Relaxed structures from a DFT study of S substituting for Si at the coincidence interface of B20 CoSi(001) with two sheets of graphene

They can include metastable forms and reference structures, such as a clean host or a free molecule. Learned potentials proposed many of the starting structures, and made any amorphous part.

A periodic cell (Co64SSi63), relaxed in r2SCAN+rVV10:
128
Lattice="0 8.7481 8.7481 8.7481 0 8.7481 8.7481 8.7481 0" pbc="T T T"
Co 0.642 0.644 0.644
Co 5.005 5.016 0.646
Co 3.731 2.848 1.595
Co 8.109 7.202 1.553
Co 1.593 3.732 2.849
Co 5.891 3.724 2.846
Si 5.09 5.93 2.847
Co 5.928 8.121 2.827
Co 10.306 8.122 2.835
Si 9.43 10.249 2.876
Co 2.847 1.594 3.733
S 3.665 3.666 3.667
Co 2.844 5.892 3.725
Co 7.199 5.921 3.736
Si 8.066 8.066 3.692
Co 7.202 10.299 3.738
Co 5.015 0.645 5.007
Co 0.644 5.006 5.017
Co 4.971 4.971 4.972
Co 9.384 5.012 5.012
Co 5.011 9.385 5.013
Co 9.382 9.389 5.018
Si 5.929 2.846 5.092
Si 5.87 7.236 5.058
Si 10.25 7.244 5.058
Si 10.192 11.592 5.102
Co 3.723 2.845 5.892
Co 8.12 2.826 5.93
Si 2.845 5.092 5.931
Si 7.235 5.057 5.872
Co 3.734 7.2 5.922
Co 8.102 7.198 5.919
Co 12.485 7.209 5.916
Si 7.235 9.427 5.88
Si 11.619 9.44 5.874
Co 8.083 11.572 5.938
Co 5.92 3.735 7.201
Co 10.298 3.738 7.203
Si 5.056 5.871 7.237
Si 9.426 5.879 7.236
Co 1.552 8.11 7.203
Co 5.917 8.103 7.199
Co 10.291 8.117 7.193
Co 14.672 8.117 7.196
Si 5.057 10.251 7.245
Si 13.8 10.261 7.238
Co 5.914 12.486 7.209
Co 10.287 12.48 7.213
Si 9.419 10.251 7.256
Si 9.424 14.628 7.259
Co 7.201 1.553 8.111
Si 8.065 3.692 8.068
Co 2.825 5.929 8.122
Co 7.197 5.918 8.104
Co 11.571 5.938 8.085
Si 3.691 8.067 8.067
Si 8.061 8.062 8.063
Si 12.438 8.077 8.055
Co 2.833 10.307 8.123
Co 7.191 10.292 8.118
Co 11.574 10.304 8.101
Si 8.053 12.439 8.078
Si 12.439 12.439 8.06
Co 7.194 14.673 8.118
Si 10.248 2.875 9.432
Co 5.011 5.011 9.386
Co 9.388 5.017 9.383
Si 5.878 7.236 9.427
Si 10.25 7.256 9.421
Si 14.627 7.259 9.426
Co 5.016 9.383 9.389
Co 9.387 9.388 9.389
Co 13.761 9.395 9.383
Si 5.872 11.62 9.44
Si 10.247 11.618 9.437
Si 14.625 11.62 9.434
Co 9.381 13.762 9.395
Si 10.249 15.996 9.44
Si 11.591 5.101 10.193
Si 11.618 9.437 10.249
Co 8.121 2.834 10.307
Si 7.244 5.058 10.252
Co 3.737 7.203 10.3
Co 8.116 7.192 10.293
Co 12.479 7.213 10.289
Si 2.874 9.431 10.25
Si 7.255 9.421 10.251
Si 15.995 9.439 10.251
Co 8.099 11.575 10.305
Co 12.481 11.575 10.295
Si 7.237 13.801 10.261
Si 11.618 13.805 10.256
Si 9.439 5.873 11.621
Co 5.937 8.084 11.573
Co 10.303 8.1 11.576
Si 5.1 10.193 11.593
Si 9.436 10.248 11.619
Si 13.804 10.255 11.62
Co 10.294 12.482 11.576
Co 14.67 12.482 11.574
Si 9.432 14.627 11.621
Si 13.807 14.619 11.62
Si 8.076 8.054 12.44
Si 12.438 8.059 12.441
Si 8.058 12.44 12.439
Si 12.437 12.438 12.439
Si 16.806 12.44 12.448
Si 12.446 16.807 12.441
Co 7.207 5.915 12.486
Co 7.212 10.288 12.481
Co 11.574 10.295 12.483
Co 11.572 14.671 12.483
Si 10.26 7.237 13.802
Co 9.393 9.382 13.762
Si 10.254 11.619 13.806
Si 14.618 11.619 13.808
Co 13.76 13.761 13.762
Si 14.631 15.989 13.808
Si 7.258 9.425 14.629
Si 11.619 9.433 14.627
Si 11.618 13.808 14.62
Si 15.988 13.807 14.633
Co 8.116 7.195 14.673
Co 12.481 11.573 14.671
Si 9.438 10.251 15.997
Si 13.806 14.632 15.99
Si 12.439 12.447 16.808
Si 16.814 16.815 16.816

A periodic cell (C60Co48SSi47), relaxed in r2SCAN+rVV10 with the first 46 atoms held:
156
Lattice="8.7486 0 0 0 8.7486 0 1.9064 1.4703 21.3063" pbc="T T T"
C 3.593 1.201 15.536
C 2.238 1.596 15.544
C 1.842 2.95 15.548
C 3.99 8.596 15.549
C 5.925 1.786 15.564
C 4.571 2.179 15.555
C 8.259 2.369 15.584
C 6.903 2.764 15.576
C 9.238 3.348 15.565
C 4.177 3.535 15.566
C 2.821 3.928 15.556
C 6.508 4.119 15.555
C 5.155 4.514 15.559
C 8.843 4.702 15.559
C 7.488 5.097 15.554
C 2.426 5.284 15.564
C 9.821 5.679 15.573
C 4.761 5.868 15.554
C 3.407 6.262 15.568
C 7.092 6.451 15.572
C 5.738 6.847 15.556
C 9.427 7.034 15.595
C 8.072 7.43 15.605
C 3.01 7.617 15.573
C 1.655 8.012 15.579
C 5.343 8.201 15.555
C 7.677 8.786 15.586
C 6.32 9.18 15.57
C 10.008 9.366 15.568
C 8.655 9.762 15.577
Co 3.533 2.921 18.769
Co 7.903 2.899 18.754
Si 2.714 5.113 18.761
Si 7.092 5.099 18.757
Co 3.523 7.294 18.759
Co 7.903 7.28 18.751
Si 2.715 9.491 18.763
Si 7.088 9.472 18.757
Si 5.713 2.848 19.347
Si 10.085 2.848 19.347
Si 5.711 7.226 19.334
Si 10.083 7.224 19.342
Co 4.876 5.074 19.565
Co 9.248 5.068 19.566
Co 4.873 9.445 19.571
Co 9.249 9.444 19.57
Co 3.855 0.49 0.42
Co 8.229 0.489 0.42
Si 2.976 2.718 0.366
Si 7.35 2.717 0.368
Co 3.855 4.864 0.42
Co 8.229 4.863 0.42
Si 2.976 7.09 0.368
Si 7.349 7.089 0.367
Co 1.655 1.401 1.706
Co 6.029 1.4 1.704
Co 1.653 5.773 1.708
Co 6.029 5.772 1.706
Si 5.162 7.917 1.75
Si 0.788 3.545 1.754
Si 5.163 3.544 1.754
Si 0.788 7.918 1.752
Si 3.797 1.358 2.561
Si 8.17 1.357 2.557
Co 2.927 3.59 2.612
Co 7.301 3.59 2.614
Si 3.794 5.728 2.561
Si 8.169 5.726 2.562
Co 2.927 7.965 2.609
Co 7.299 7.961 2.607
Si 1.612 0.538 3.933
Si 5.981 0.538 3.932
Co 0.736 2.679 3.895
Co 5.114 2.681 3.895
Si 1.607 4.909 3.941
Si 5.979 4.909 3.939
Co 0.737 7.046 3.888
Co 5.11 7.05 3.886
Si 2.973 7.098 4.746
Si 7.345 7.092 4.739
Co 3.842 0.499 4.793
Co 8.216 0.486 4.776
Si 2.976 2.727 4.751
Si 7.348 2.723 4.757
Co 3.843 4.867 4.801
Co 8.209 4.852 4.814
Co 1.664 1.404 6.071
Co 6.044 1.407 6.075
Si 0.79 3.552 6.14
Co 1.659 5.782 6.079
Co 6.037 5.777 6.078
Si 0.787 7.925 6.123
Si 5.156 7.926 6.118
Si 5.171 3.554 6.153
Si 8.185 1.333 6.901
Si 3.799 1.362 6.949
Si 3.791 5.724 6.944
Si 8.174 5.736 6.937
Co 2.914 7.964 6.948
Co 7.295 7.954 6.936
Co 7.303 3.547 7.047
Co 2.916 3.581 6.955
Co 0.749 2.676 8.248
Co 5.162 2.659 8.245
Co 0.77 7.07 8.243
Co 5.126 7.062 8.224
Si 5.964 4.965 8.43
Si 5.946 9.224 8.402
Si 1.638 4.924 8.462
Si 1.611 9.275 8.452
Co 8.199 4.87 9.009
Co 8.149 9.27 9.013
Si 3.002 2.656 9.064
Co 3.808 4.849 9.06
Si 2.982 7.029 9.057
Si 7.365 7.045 9.051
Co 3.791 9.218 9.051
S 7.49 2.747 9.19
C 3.574 1.126 12.24
C 5.907 1.71 12.249
C 4.158 3.458 12.236
C 3.761 4.814 12.22
C 2.405 5.208 12.241
C 4.741 5.793 12.246
C 4.929 9.479 12.234
C 7.261 1.315 12.268
C 9.594 1.898 12.273
C 8.24 2.294 12.289
C 3.178 2.481 12.25
C 1.824 2.877 12.262
C 5.512 3.063 12.251
C 7.843 3.648 12.292
C 6.489 4.043 12.277
C 1.428 4.231 12.261
C 8.822 4.626 12.274
C 6.094 5.396 12.27
C 8.427 5.981 12.273
C 7.072 6.375 12.275
C 2.01 6.563 12.256
C 9.405 6.959 12.264
C 4.345 7.146 12.261
C 2.99 7.541 12.258
C 6.676 7.729 12.26
C 5.323 8.124 12.254
C 9.011 8.313 12.259
C 7.656 8.709 12.256
C 2.594 8.896 12.255
C 1.241 9.292 12.263
Si 3.523 2.02 20.864
Si 7.896 2.015 20.86
Co 2.641 4.163 20.856
Co 7.017 4.158 20.855
Si 3.523 6.395 20.861
Si 7.896 6.39 20.858
Co 2.64 8.535 20.855
Co 7.016 8.529 20.854

A periodic cell (C60Co48SSi47), relaxed in r2SCAN+rVV10 with the first 46 atoms held:
156
Lattice="8.7486 0 0 0 8.7486 0 1.9064 1.4703 21.3063" pbc="T T T"
C 3.593 1.201 15.536
C 2.238 1.596 15.544
C 1.842 2.95 15.548
C 3.99 8.596 15.549
C 5.925 1.786 15.564
C 4.571 2.179 15.555
C 8.259 2.369 15.584
C 6.903 2.764 15.576
C 9.238 3.348 15.565
C 4.177 3.535 15.566
C 2.821 3.928 15.556
C 6.508 4.119 15.555
C 5.155 4.514 15.559
C 8.843 4.702 15.559
C 7.488 5.097 15.554
C 2.426 5.284 15.564
C 9.821 5.679 15.573
C 4.761 5.868 15.554
C 3.407 6.262 15.568
C 7.092 6.451 15.572
C 5.738 6.847 15.556
C 9.427 7.034 15.595
C 8.072 7.43 15.605
C 3.01 7.617 15.573
C 1.655 8.012 15.579
C 5.343 8.201 15.555
C 7.677 8.786 15.586
C 6.32 9.18 15.57
C 10.008 9.366 15.568
C 8.655 9.762 15.577
Co 3.533 2.921 18.769
Co 7.903 2.899 18.754
Si 2.714 5.113 18.761
Si 7.092 5.099 18.757
Co 3.523 7.294 18.759
Co 7.903 7.28 18.751
Si 2.715 9.491 18.763
Si 7.088 9.472 18.757
Si 5.713 2.848 19.347
Si 10.085 2.848 19.347
Si 5.711 7.226 19.334
Si 10.083 7.224 19.342
Co 4.876 5.074 19.565
Co 9.248 5.068 19.566
Co 4.873 9.445 19.571
Co 9.249 9.444 19.57
Co 3.857 0.488 0.42
Co 8.231 0.488 0.422
Si 2.978 2.716 0.364
Si 7.351 2.715 0.367
Co 3.858 4.863 0.418
Co 8.231 4.863 0.419
Si 2.978 7.09 0.367
Si 7.352 7.09 0.368
Co 1.658 1.399 1.707
Co 6.031 1.396 1.706
Si 0.791 3.544 1.749
Si 5.165 3.542 1.749
Co 1.657 5.774 1.705
Co 6.032 5.772 1.704
Si 0.792 7.918 1.754
Si 5.165 7.916 1.752
Si 3.799 1.351 2.561
Si 8.172 1.353 2.561
Co 2.929 3.586 2.605
Co 7.304 3.589 2.608
Si 3.8 5.729 2.556
Si 8.175 5.731 2.559
Co 2.931 7.963 2.613
Co 7.304 7.962 2.611
Si 1.61 0.533 3.938
Si 5.985 0.533 3.939
Co 0.742 2.674 3.885
Co 5.115 2.671 3.886
Si 1.612 4.911 3.931
Si 5.99 4.911 3.931
Co 0.745 7.053 3.894
Co 5.115 7.051 3.892
Si 2.976 2.717 4.738
Si 7.352 2.721 4.743
Si 7.356 7.098 4.748
Co 3.839 0.477 4.813
Co 8.223 0.489 4.797
Co 3.847 4.86 4.776
Co 8.223 4.87 4.791
Si 2.979 7.096 4.756
Co 1.669 1.4 6.076
Co 6.037 1.405 6.075
Si 5.168 3.55 6.12
Si 0.79 3.551 6.118
Co 1.678 5.779 6.075
Co 6.045 5.776 6.069
Si 5.17 7.923 6.136
Si 0.804 7.925 6.152
Si 8.171 1.346 6.935
Si 3.804 1.362 6.938
Co 2.93 3.582 6.937
Co 7.294 3.586 6.943
Si 3.82 5.706 6.905
Si 8.183 5.73 6.946
Co 2.938 7.922 7.046
Co 7.296 7.946 6.952
Co 0.762 2.681 8.219
Co 5.152 2.695 8.24
Co 0.797 7.029 8.245
Co 5.132 7.051 8.245
Si 1.597 0.587 8.423
Si 1.587 4.845 8.413
Si 6.012 9.297 8.445
Si 5.996 4.898 8.456
Si 7.367 2.643 9.045
Co 8.18 4.825 9.041
Co 3.789 4.901 9.028
Co 8.184 9.209 9.037
Co 3.827 9.253 9.017
Si 3.002 2.681 9.056
Si 7.383 7.01 9.059
S 3.127 7.13 9.192
C 4.131 3.478 12.24
C 1.401 4.251 12.248
C 3.734 4.834 12.224
C 2.378 5.23 12.243
C 3.546 1.145 12.263
C 7.234 1.335 12.278
C 5.88 1.73 12.261
C 9.567 1.918 12.278
C 8.213 2.313 12.285
C 3.151 2.5 12.256
C 1.796 2.897 12.258
C 5.484 3.083 12.254
C 7.816 3.667 12.269
C 6.461 4.063 12.267
C 8.796 4.647 12.254
C 6.067 5.417 12.271
C 4.714 5.813 12.254
C 8.401 6.002 12.271
C 7.045 6.395 12.283
C 1.984 6.583 12.276
C 9.38 6.979 12.279
C 4.318 7.167 12.283
C 2.963 7.561 12.294
C 6.65 7.749 12.278
C 5.296 8.144 12.274
C 8.985 8.334 12.281
C 7.63 8.729 12.274
C 2.568 8.915 12.289
C 1.214 9.312 12.285
C 4.902 9.499 12.255
Si 3.524 2.019 20.865
Si 7.897 2.014 20.861
Co 2.643 4.162 20.855
Co 7.018 4.156 20.854
Si 3.525 6.395 20.86
Si 7.898 6.39 20.857
Co 2.642 8.535 20.855
Co 7.018 8.53 20.854

A periodic cell (C60Co48SSi47), relaxed in r2SCAN+rVV10 with the first 46 atoms held:
156
Lattice="8.7486 0 0 0 8.7486 0 1.9064 1.4703 21.3063" pbc="T T T"
C 3.593 1.201 15.536
C 2.238 1.596 15.544
C 1.842 2.95 15.548
C 3.99 8.596 15.549
C 5.925 1.786 15.564
C 4.571 2.179 15.555
C 8.259 2.369 15.584
C 6.903 2.764 15.576
C 9.238 3.348 15.565
C 4.177 3.535 15.566
C 2.821 3.928 15.556
C 6.508 4.119 15.555
C 5.155 4.514 15.559
C 8.843 4.702 15.559
C 7.488 5.097 15.554
C 2.426 5.284 15.564
C 9.821 5.679 15.573
C 4.761 5.868 15.554
C 3.407 6.262 15.568
C 7.092 6.451 15.572
C 5.738 6.847 15.556
C 9.427 7.034 15.595
C 8.072 7.43 15.605
C 3.01 7.617 15.573
C 1.655 8.012 15.579
C 5.343 8.201 15.555
C 7.677 8.786 15.586
C 6.32 9.18 15.57
C 10.008 9.366 15.568
C 8.655 9.762 15.577
Co 3.533 2.921 18.769
Co 7.903 2.899 18.754
Si 2.714 5.113 18.761
Si 7.092 5.099 18.757
Co 3.523 7.294 18.759
Co 7.903 7.28 18.751
Si 2.715 9.491 18.763
Si 7.088 9.472 18.757
Si 5.713 2.848 19.347
Si 10.085 2.848 19.347
Si 5.711 7.226 19.334
Si 10.083 7.224 19.342
Co 4.876 5.074 19.565
Co 9.248 5.068 19.566
Co 4.873 9.445 19.571
Co 9.249 9.444 19.57
Co 3.857 0.489 0.421
Co 8.231 0.488 0.421
Si 2.977 2.717 0.365
Si 7.352 2.715 0.366
Co 3.858 4.864 0.419
Co 8.231 4.863 0.418
Si 2.978 7.09 0.367
Si 7.351 7.09 0.367
Co 1.657 1.398 1.708
Co 6.032 1.397 1.706
Si 5.165 3.543 1.748
Co 1.658 5.775 1.705
Co 6.032 5.773 1.703
Si 0.791 3.544 1.75
Si 0.791 7.918 1.753
Si 5.166 7.917 1.753
Si 3.798 1.354 2.561
Si 8.173 1.352 2.561
Co 2.93 3.59 2.607
Co 7.303 3.587 2.605
Si 3.801 5.732 2.559
Si 8.174 5.73 2.555
Co 2.931 7.963 2.611
Co 7.305 7.964 2.612
Si 1.611 0.534 3.939
Si 5.984 0.534 3.937
Co 0.741 2.672 3.886
Co 5.115 2.675 3.885
Si 1.617 4.912 3.931
Si 5.986 4.912 3.931
Co 0.741 7.052 3.893
Co 5.119 7.054 3.893
Si 2.978 2.723 4.743
Si 7.35 2.717 4.737
Si 2.982 7.1 4.749
Co 3.848 0.492 4.798
Co 8.213 0.477 4.812
Co 3.848 4.872 4.792
Co 8.222 4.86 4.774
Si 7.353 7.096 4.755
Co 1.664 1.406 6.076
Co 6.042 1.402 6.075
Si 0.794 3.551 6.12
Si 5.163 3.553 6.117
Co 1.672 5.777 6.069
Co 6.051 5.78 6.074
Si 0.797 7.925 6.137
Si 5.177 7.927 6.151
Si 3.796 1.351 6.938
Si 8.178 1.36 6.935
Co 2.921 3.591 6.945
Co 7.301 3.582 6.934
Si 8.195 5.707 6.898
Si 3.807 5.733 6.951
Co 7.31 7.918 7.045
Co 2.924 7.952 6.953
Co 0.777 2.693 8.238
Co 5.135 2.687 8.221
Co 5.169 7.032 8.245
Co 0.76 7.052 8.244
Si 5.968 0.591 8.42
Si 5.957 4.847 8.412
Si 1.625 4.899 8.455
Si 1.639 9.297 8.452
Si 7.376 2.675 9.049
Co 8.169 4.899 9.01
Co 3.812 9.226 9.045
Co 8.196 9.241 9.007
Si 2.99 2.654 9.051
Co 3.8 4.837 9.059
Si 3.009 7.027 9.065
S 7.497 7.111 9.185
C 3.544 1.124 12.243
C 3.149 2.479 12.24
C 1.794 2.875 12.243
C 4.128 3.456 12.229
C 1.399 4.229 12.236
C 8.793 4.625 12.244
C 3.732 4.812 12.214
C 2.376 5.207 12.23
C 7.231 1.313 12.291
C 5.877 1.708 12.266
C 9.564 1.896 12.267
C 8.21 2.291 12.283
C 5.482 3.062 12.251
C 7.814 3.645 12.264
C 6.459 4.041 12.264
C 6.065 5.395 12.268
C 4.712 5.792 12.251
C 8.397 5.98 12.266
C 7.042 6.374 12.288
C 1.981 6.561 12.254
C 9.376 6.958 12.267
C 4.316 7.144 12.275
C 2.961 7.539 12.266
C 6.647 7.728 12.296
C 5.294 8.122 12.279
C 8.981 8.312 12.278
C 7.625 8.707 12.294
C 2.565 8.894 12.26
C 1.211 9.291 12.269
C 4.9 9.477 12.252
Si 3.524 2.019 20.865
Si 7.897 2.015 20.861
Co 2.643 4.162 20.855
Co 7.018 4.156 20.854
Si 3.525 6.395 20.86
Si 7.898 6.391 20.857
Co 2.642 8.535 20.855
Co 7.017 8.53 20.854

A periodic cell (C60Co48SSi47), relaxed in r2SCAN+rVV10 with the first 46 atoms held:
156
Lattice="8.7486 0 0 0 8.7486 0 1.9064 1.4703 21.3063" pbc="T T T"
C 3.593 1.201 15.536
C 2.238 1.596 15.544
C 1.842 2.95 15.548
C 3.99 8.596 15.549
C 5.925 1.786 15.564
C 4.571 2.179 15.555
C 8.259 2.369 15.584
C 6.903 2.764 15.576
C 9.238 3.348 15.565
C 4.177 3.535 15.566
C 2.821 3.928 15.556
C 6.508 4.119 15.555
C 5.155 4.514 15.559
C 8.843 4.702 15.559
C 7.488 5.097 15.554
C 2.426 5.284 15.564
C 9.821 5.679 15.573
C 4.761 5.868 15.554
C 3.407 6.262 15.568
C 7.092 6.451 15.572
C 5.738 6.847 15.556
C 9.427 7.034 15.595
C 8.072 7.43 15.605
C 3.01 7.617 15.573
C 1.655 8.012 15.579
C 5.343 8.201 15.555
C 7.677 8.786 15.586
C 6.32 9.18 15.57
C 10.008 9.366 15.568
C 8.655 9.762 15.577
Co 3.533 2.921 18.769
Co 7.903 2.899 18.754
Si 2.714 5.113 18.761
Si 7.092 5.099 18.757
Co 3.523 7.294 18.759
Co 7.903 7.28 18.751
Si 2.715 9.491 18.763
Si 7.088 9.472 18.757
Si 5.713 2.848 19.347
Si 10.085 2.848 19.347
Si 5.711 7.226 19.334
Si 10.083 7.224 19.342
Co 4.876 5.074 19.565
Co 9.248 5.068 19.566
Co 4.873 9.445 19.571
Co 9.249 9.444 19.57
Co 3.856 0.489 0.419
Co 8.229 0.489 0.42
Si 2.975 2.718 0.365
Si 7.35 2.717 0.367
Co 3.855 4.863 0.419
Co 8.229 4.863 0.42
Si 2.976 7.089 0.366
Si 7.349 7.089 0.368
Co 1.654 1.401 1.705
Co 6.029 1.399 1.704
Co 1.654 5.773 1.707
Co 6.027 5.771 1.706
Si 5.162 7.916 1.75
Si 0.788 3.545 1.754
Si 5.162 3.543 1.752
Si 0.787 7.918 1.75
Si 3.796 1.356 2.556
Si 8.171 1.358 2.56
Co 2.928 3.59 2.612
Co 7.3 3.589 2.611
Si 3.795 5.725 2.561
Si 8.168 5.728 2.561
Co 2.925 7.961 2.606
Co 7.3 7.964 2.608
Si 1.606 0.538 3.931
Si 5.985 0.538 3.931
Co 0.74 2.681 3.894
Co 5.11 2.678 3.893
Si 1.605 4.908 3.938
Si 5.98 4.908 3.94
Co 0.736 7.049 3.886
Co 5.11 7.045 3.887
Si 7.351 2.725 4.749
Si 2.971 7.092 4.739
Si 7.346 7.096 4.744
Co 3.841 0.487 4.775
Co 8.216 0.497 4.791
Si 2.973 2.723 4.755
Co 3.834 4.853 4.814
Co 8.217 4.865 4.798
Co 1.67 1.405 6.074
Co 6.037 1.403 6.069
Si 5.165 3.552 6.137
Co 1.663 5.776 6.076
Co 6.031 5.781 6.077
Si 0.782 7.926 6.117
Si 5.16 7.924 6.121
Si 0.797 3.552 6.152
Si 3.812 1.336 6.9
Si 8.173 1.356 6.946
Si 3.798 5.737 6.941
Si 8.165 5.722 6.937
Co 2.922 7.957 6.936
Co 7.286 7.96 6.945
Co 2.93 3.551 7.045
Co 7.289 3.577 6.953
Co 0.788 2.652 8.243
Co 5.125 2.682 8.248
Co 0.753 7.06 8.221
Co 5.141 7.071 8.243
Si 1.593 4.967 8.425
Si 1.57 9.219 8.404
Si 5.982 9.276 8.444
Si 6.008 4.923 8.459
Co 8.188 4.839 9.041
Co 3.818 4.878 9.024
Si 7.355 7.014 9.048
Co 8.159 9.201 9.045
Co 3.775 9.289 9.018
Si 7.379 2.645 9.058
Si 2.991 7.059 9.059
S 3.112 2.757 9.184
C 8.792 4.652 12.25
C 3.543 1.152 12.263
C 7.23 1.341 12.277
C 5.876 1.735 12.274
C 9.563 1.924 12.273
C 8.21 2.319 12.286
C 3.148 2.506 12.282
C 1.793 2.902 12.272
C 5.48 3.089 12.28
C 4.126 3.483 12.277
C 7.813 3.673 12.276
C 6.457 4.069 12.283
C 1.398 4.255 12.255
C 3.731 4.838 12.255
C 2.375 5.234 12.252
C 6.063 5.422 12.279
C 4.71 5.818 12.268
C 8.397 6.007 12.255
C 7.041 6.401 12.27
C 1.98 6.588 12.255
C 9.375 6.984 12.252
C 4.315 7.171 12.274
C 2.96 7.566 12.264
C 6.646 7.755 12.264
C 5.292 8.149 12.266
C 8.981 8.339 12.252
C 7.625 8.735 12.255
C 2.563 8.922 12.261
C 1.21 9.318 12.263
C 4.898 9.505 12.257
Si 3.523 2.02 20.864
Si 7.896 2.015 20.86
Co 2.641 4.163 20.856
Co 7.017 4.157 20.854
Si 3.523 6.394 20.861
Si 7.896 6.39 20.858
Co 2.64 8.534 20.855
Co 7.016 8.529 20.854

A periodic cell (C60Co48SSi47), relaxed in r2SCAN+rVV10 with the first 46 atoms held:
156
Lattice="8.7486 0 0 0 8.7486 0 1.9064 1.4703 21.3063" pbc="T T T"
C 3.593 1.201 15.536
C 2.238 1.596 15.544
C 1.842 2.95 15.548
C 3.99 8.596 15.549
C 5.925 1.786 15.564
C 4.571 2.179 15.555
C 8.259 2.369 15.584
C 6.903 2.764 15.576
C 9.238 3.348 15.565
C 4.177 3.535 15.566
C 2.821 3.928 15.556
C 6.508 4.119 15.555
C 5.155 4.514 15.559
C 8.843 4.702 15.559
C 7.488 5.097 15.554
C 2.426 5.284 15.564
C 9.821 5.679 15.573
C 4.761 5.868 15.554
C 3.407 6.262 15.568
C 7.092 6.451 15.572
C 5.738 6.847 15.556
C 9.427 7.034 15.595
C 8.072 7.43 15.605
C 3.01 7.617 15.573
C 1.655 8.012 15.579
C 5.343 8.201 15.555
C 7.677 8.786 15.586
C 6.32 9.18 15.57
C 10.008 9.366 15.568
C 8.655 9.762 15.577
Co 3.533 2.921 18.769
Co 7.903 2.899 18.754
Si 2.714 5.113 18.761
Si 7.092 5.099 18.757
Co 3.523 7.294 18.759
Co 7.903 7.28 18.751
Si 2.715 9.491 18.763
Si 7.088 9.472 18.757
Si 5.713 2.848 19.347
Si 10.085 2.848 19.347
Si 5.711 7.226 19.334
Si 10.083 7.224 19.342
Co 4.876 5.074 19.565
Co 9.248 5.068 19.566
Co 4.873 9.445 19.571
Co 9.249 9.444 19.57
Co 3.856 0.491 0.412
Co 8.229 0.492 0.413
Si 2.976 2.718 0.36
Si 7.349 2.717 0.363
Co 3.856 4.864 0.41
Co 8.228 4.864 0.41
Si 2.977 7.091 0.361
Si 7.348 7.091 0.362
Co 1.654 1.403 1.698
Co 6.028 1.4 1.696
Si 0.785 3.545 1.743
Si 5.161 3.545 1.743
Co 1.655 5.775 1.693
Co 6.027 5.773 1.694
Si 0.789 7.923 1.739
Si 5.162 7.919 1.741
Si 3.795 5.729 2.547
Si 8.166 5.731 2.542
Si 3.796 1.357 2.551
Si 8.168 1.358 2.551
Co 2.927 3.587 2.596
Co 7.297 3.59 2.599
Co 2.927 7.968 2.593
Co 7.298 7.969 2.597
Si 1.605 0.54 3.921
Si 5.982 0.54 3.927
Co 0.73 2.68 3.88
Co 5.109 2.677 3.878
Si 1.601 4.908 3.905
Si 5.979 4.912 3.927
Co 0.724 7.06 3.86
Co 5.112 7.052 3.873
Si 2.97 2.726 4.736
Si 7.348 2.724 4.741
Si 2.98 7.104 4.719
Si 7.343 7.098 4.73
Co 3.842 0.491 4.782
Co 8.216 0.493 4.782
Co 3.843 4.864 4.781
Co 8.21 4.865 4.762
Co 1.669 5.797 5.982
Co 1.669 1.403 6.053
Co 6.033 1.404 6.065
Si 5.159 3.558 6.125
Co 6.038 5.781 6.065
Si 0.794 7.926 6.112
Si 5.16 7.919 6.118
Si 0.801 3.59 6.152
Si 8.163 1.345 6.921
Si 3.803 1.356 6.924
Co 2.92 3.566 6.916
Co 7.293 3.599 6.933
Si 3.744 5.708 6.943
Si 8.199 5.725 6.886
Co 2.919 7.96 6.933
Co 7.299 7.951 6.939
Co 0.75 2.605 8.185
Co 5.144 2.69 8.238
Co 0.745 7.031 8.221
Co 5.142 7.021 8.217
Si 5.984 9.277 8.438
Si 5.998 4.885 8.493
Si 1.608 9.257 8.469
Co 8.301 4.845 8.943
Si 2.95 2.618 8.989
Si 7.374 2.661 9.027
Co 3.707 4.814 9.022
Si 7.334 7.015 9.035
Si 3.037 7.118 9.041
Co 3.818 9.234 9.04
Co 8.157 9.2 9.03
S 1.623 5.42 9.529
C 5.898 1.693 12.246
C 4.92 9.462 12.233
C 3.564 1.109 12.26
C 7.253 1.299 12.266
C 9.585 1.882 12.315
C 8.232 2.277 12.312
C 3.169 2.464 12.302
C 1.815 2.861 12.343
C 5.503 3.047 12.271
C 4.148 3.442 12.302
C 7.836 3.631 12.33
C 6.481 4.026 12.302
C 3.751 4.797 12.349
C 6.085 5.38 12.305
C 4.732 5.776 12.316
C 7.065 6.358 12.314
C 4.337 7.129 12.315
C 2.982 7.523 12.345
C 6.668 7.712 12.276
C 5.314 8.106 12.262
C 9.003 8.296 12.313
C 7.648 8.692 12.271
C 2.585 8.879 12.303
C 1.233 9.276 12.308
C 1.42 4.213 12.409
C 8.815 4.609 12.385
C 2.399 5.191 12.428
C 8.42 5.964 12.368
C 2.004 6.546 12.413
C 9.398 6.942 12.377
Co 7.016 4.158 20.85
Co 7.016 8.531 20.849
Si 3.523 2.021 20.86
Si 7.896 2.016 20.857
Co 2.64 4.163 20.852
Si 3.523 6.395 20.855
Si 7.896 6.391 20.853
Co 2.639 8.536 20.85
